Relaxed structures: Pbam PbZrO3(100) on P21/c SrBiO3(010)

1 cell of PbZrO3(100) on 2 of SrBiO3(010), with [001] along [101]; the film is strained by +3.5% and +0.6% in the plane and −1.3% along its normal. The learned potential PET-MAD placed the film on the substrate, for up to three pairs of terminations. DFT then relaxed up to 6 Å on each side of the interface, with the rest of the substrate held and the rest of the film rigid, and the same atoms of each slab alone.

The interface (Bi32O180Pb28Sr32Zr28), relaxed in r2SCAN+rVV10:
300
Lattice="0 8.4787 0 -11.8733 0 0 0 0 60.48" pbc="T T F"
O -7.275 4.269 7.196
O -1.338 4.269 7.196
O -9.975 3.98 7.485
O -4.038 3.98 7.485
Sr -8.739 6.045 7.984
Sr -2.803 6.045 7.984
Bi -11.715 0.109 8.43
Bi -5.778 0.109 8.43
Sr -8.536 2.408 8.532
Sr -2.599 2.408 8.532
Bi -11.676 4.249 8.476
Bi -5.739 4.249 8.476
O -11.289 6.333 8.675
O -5.352 6.333 8.675
O -7.808 8.331 8.733
O -1.871 8.331 8.733
O -6.155 2.246 9.004
O -0.218 2.246 9.004
O -7.758 4.814 9.842
O -1.822 4.814 9.842
O -11.042 0.131 10.436
O -5.105 0.131 10.436
O -10.779 4.112 10.462
O -4.842 4.112 10.462
O -8.51 2.263 11.137
O -2.574 2.263 11.137
Sr -5.982 6.328 11.195
Sr -0.045 6.328 11.195
Bi -9.026 0.009 11.462
Bi -3.089 0.009 11.462
Bi -8.924 4.298 11.493
Bi -2.987 4.298 11.493
Sr -5.963 2.176 11.638
Sr -0.026 2.176 11.638
O -9.505 6.308 11.82
O -3.569 6.308 11.82
O -7.187 4.677 12.631
O -1.25 4.677 12.631
O -7.043 7.989 12.765
O -1.107 7.989 12.765
O -10.012 3.75 13.216
O -4.075 3.75 13.216
O -10.155 0.437 13.35
O -4.218 0.437 13.35
Sr -8.827 6.366 14.211
Sr -2.891 6.366 14.211
O -6.553 2.019 14.265
O -0.617 2.019 14.265
Bi -5.937 0 14.521
Bi 0 0 14.521
Bi -5.937 4.239 14.521
Bi 0 4.239 14.521
Sr -8.983 2.113 14.831
Sr -3.046 2.113 14.831
O -11.257 6.46 14.776
O -5.32 6.46 14.776
O -7.655 8.042 15.691
O -1.718 8.042 15.691
O -7.798 4.729 15.825
O -1.862 4.729 15.825
O -10.767 0.489 16.276
O -4.83 0.489 16.276
O -10.623 3.802 16.411
O -4.687 3.802 16.411
O -8.288 2.22 17.326
O -2.352 2.22 17.326
Sr -6.014 6.352 17.271
Sr -0.078 6.352 17.271
Bi -8.905 0 17.581
Bi -2.968 0 17.581
Bi -8.905 4.239 17.581
Bi -2.968 4.239 17.581
O -9.522 6.259 17.836
O -3.585 6.259 17.836
Sr -11.796 2.127 17.891
Sr -5.859 2.127 17.891
O -7.187 4.677 18.752
O -1.25 4.677 18.752
O -7.043 7.989 18.886
O -1.107 7.989 18.886
O -10.012 3.75 19.337
O -4.075 3.75 19.337
O -10.155 0.437 19.471
O -4.218 0.437 19.471
Sr -8.827 6.366 20.331
Sr -2.891 6.366 20.331
O -6.553 2.019 20.386
O -0.617 2.019 20.386
Bi -5.937 0 20.641
Bi 0 0 20.641
Bi -5.937 4.239 20.641
Bi 0 4.239 20.641
O -11.257 6.46 20.897
O -5.32 6.46 20.897
Sr -8.983 2.113 20.951
Sr -3.046 2.113 20.951
O -7.655 8.042 21.812
O -1.718 8.042 21.812
O -7.798 4.729 21.946
O -1.862 4.729 21.946
O -10.767 0.489 22.397
O -4.83 0.489 22.397
O -10.623 3.802 22.531
O -4.687 3.802 22.531
O -8.288 2.22 23.446
O -2.352 2.22 23.446
Sr -6.014 6.352 23.392
Sr -0.078 6.352 23.392
Bi -8.905 0 23.702
Bi -2.968 0 23.702
Bi -8.905 4.239 23.702
Bi -2.968 4.239 23.702
Sr -11.796 2.127 24.012
Sr -5.859 2.127 24.012
O -9.522 6.259 23.957
O -3.585 6.259 23.957
O -7.187 4.677 24.872
O -1.25 4.677 24.872
O -7.043 7.989 25.006
O -1.107 7.989 25.006
O -10.012 3.75 25.457
O -4.075 3.75 25.457
O -10.155 0.437 25.592
O -4.218 0.437 25.592
O -0.59 2.057 26.432
O -6.507 2.032 26.487
Sr -8.902 6.409 26.583
Sr -2.982 6.405 26.573
Bi -5.939 0.018 26.703
Bi -0.015 0.039 26.73
Bi -0.087 4.245 26.782
Bi -6.003 4.265 26.778
Sr -8.926 2.109 26.981
Sr -2.998 2.087 27.013
O -5.516 6.462 26.961
O -11.419 6.483 27.063
O -1.808 8.266 27.814
O -2.054 4.412 27.854
O -8.024 4.474 27.907
O -7.688 8.239 27.911
O -4.665 0.46 28.33
O -10.749 0.521 28.452
O -4.913 4.076 28.988
O -3.404 6.471 29.216
O -8.432 2.132 29.398
O -10.909 4.085 29.364
O -9.251 6.551 29.429
O -2.573 2.054 29.532
Sr -11.671 6.629 29.617
Sr -5.874 6.607 29.572
Bi -3.004 4.351 29.748
Bi -2.962 8.459 29.72
Bi -8.866 0.098 29.786
Bi -8.895 4.315 29.844
Sr -5.912 1.933 29.899
Sr -0.077 1.847 30.275
O -1.263 8.174 30.743
O -7.129 8.386 30.824
O -4.54 0.035 31.011
O -10.255 0.406 31.192
O -5.923 6.108 32.007
O -5.87 2.595 32.087
Zr -5.841 8.061 32.655
Pb -8.869 1.847 33.038
Zr -5.828 4.298 32.99
Pb -2.624 6.336 32.989
O -4.153 4.498 33.946
O -4.327 7.937 33.897
O -7.32 8.441 33.951
O -10.139 3.418 34.184
O -7.324 4.167 34.204
O -1.445 4.813 34.217
O -1.495 7.767 34.223
O -10.143 0.524 34.253
Pb -11.496 2.004 35.395
O -2.828 2.021 35.44
Pb -0.251 6.28 35.481
Zr -2.827 4.077 35.58
Zr -8.837 4.196 35.565
Zr -8.763 8.258 35.554
Zr -2.863 8.453 35.592
O -9.161 6.238 35.688
Pb -5.798 2.016 35.817
O -8.277 1.977 35.873
Pb -5.435 6.261 35.908
O -3.169 6.273 35.921
O -4.64 0.048 36.735
O -4.616 3.984 36.751
O -10.294 3.679 37.043
O -1.38 4.298 37.037
O -1.415 8.261 37.041
O -10.245 0.25 37.054
O -7.423 8.017 37.126
O -7.486 4.427 37.173
Pb -8.744 2.004 38.144
O -6.095 2.005 38.175
Pb -8.615 6.239 38.263
O -5.472 6.248 38.337
Zr -11.764 4.139 38.422
Zr -11.766 8.364 38.425
Zr -5.828 4.137 38.506
Zr -5.828 8.363 38.502
O -11.41 6.247 38.593
Pb -2.912 2.004 38.71
O -0.213 2.01 38.743
Pb -2.831 6.258 38.757
O -4.182 0.134 39.71
O -4.19 3.871 39.717
O -7.31 4.276 39.916
O -1.366 4.541 39.918
O -1.376 7.955 39.91
O -7.303 8.221 39.918
O -10.425 0.143 40.113
O -10.427 3.885 40.114
Pb -11.703 2.02 41.117
O -2.522 2.007 41.084
Pb -11.783 6.246 41.071
O -3.203 6.25 41.231
Zr -8.786 4.131 41.328
Zr -8.786 8.355 41.325
Zr -2.85 4.135 41.404
Zr -2.85 8.36 41.407
O -9.14 6.248 41.496
Pb -5.771 2.016 41.613
O -8.457 2.006 41.651
Pb -5.845 6.239 41.66
O -4.49 0.143 42.617
O -4.495 3.89 42.614
O -1.375 4.271 42.82
O -7.303 4.546 42.815
O -7.312 7.956 42.823
O -1.368 8.217 42.815
O -10.122 0.132 43.019
O -10.129 3.87 43.013
Pb -8.853 1.995 44.021
O -6.148 2.012 43.984
Pb -8.769 6.252 43.974
O -5.472 6.248 44.142
Zr -11.764 4.139 44.226
Zr -11.766 8.364 44.23
Zr -5.828 4.137 44.311
Zr -5.828 8.363 44.307
O -11.41 6.247 44.398
Pb -2.912 2.004 44.514
O -0.213 2.01 44.548
Pb -2.831 6.258 44.562
O -4.182 0.134 45.515
O -4.19 3.871 45.522
O -7.31 4.276 45.721
O -1.366 4.541 45.723
O -1.376 7.955 45.715
O -7.303 8.221 45.723
O -10.425 0.143 45.918
O -10.427 3.885 45.919
Pb -11.703 2.02 46.922
O -2.522 2.007 46.888
Pb -11.783 6.246 46.876
O -3.203 6.25 47.036
Zr -8.786 4.131 47.133
Zr -8.786 8.355 47.13
Zr -2.85 4.135 47.209
Zr -2.85 8.36 47.211
O -9.14 6.248 47.301
Pb -5.771 2.016 47.418
O -8.457 2.006 47.455
Pb -5.845 6.239 47.465
O -7.184 4.467 48.517
O -7.189 8.018 48.52
O -4.362 0.232 48.565
O -4.362 3.788 48.561
O -1.338 4.345 48.576
O -1.34 8.145 48.577
O -10.03 0.017 48.856
O -10.031 3.998 48.855
O -6.302 2.007 49.693
Pb -9.081 6.244 49.747
Pb -8.808 2.002 49.8
O -5.486 6.246 49.947
Zr -11.786 4.027 50.05
Zr -11.784 8.467 50.046
O -0.038 2.007 50.078
Zr -5.831 4.185 50.069
O -11.335 6.247 50.098
Zr -5.837 8.306 50.065
Pb -2.54 6.247 50.255
Pb -3.072 2.001 50.355
O -4.489 0.571 51.438
O -4.484 3.436 51.436
O -1.296 4.715 51.403
O -1.296 7.781 51.402
O -7.267 4.056 51.587
O -7.277 8.439 51.581
O -10.336 4.117 51.702
O -10.344 8.372 51.706
Pb -11.853 6.251 52.482
Pb -5.676 2.006 52.67
Zr -8.786 4.113 52.789
Zr -8.789 8.367 52.789
O -8.817 6.252 53.247
O -8.648 2.012 53.3
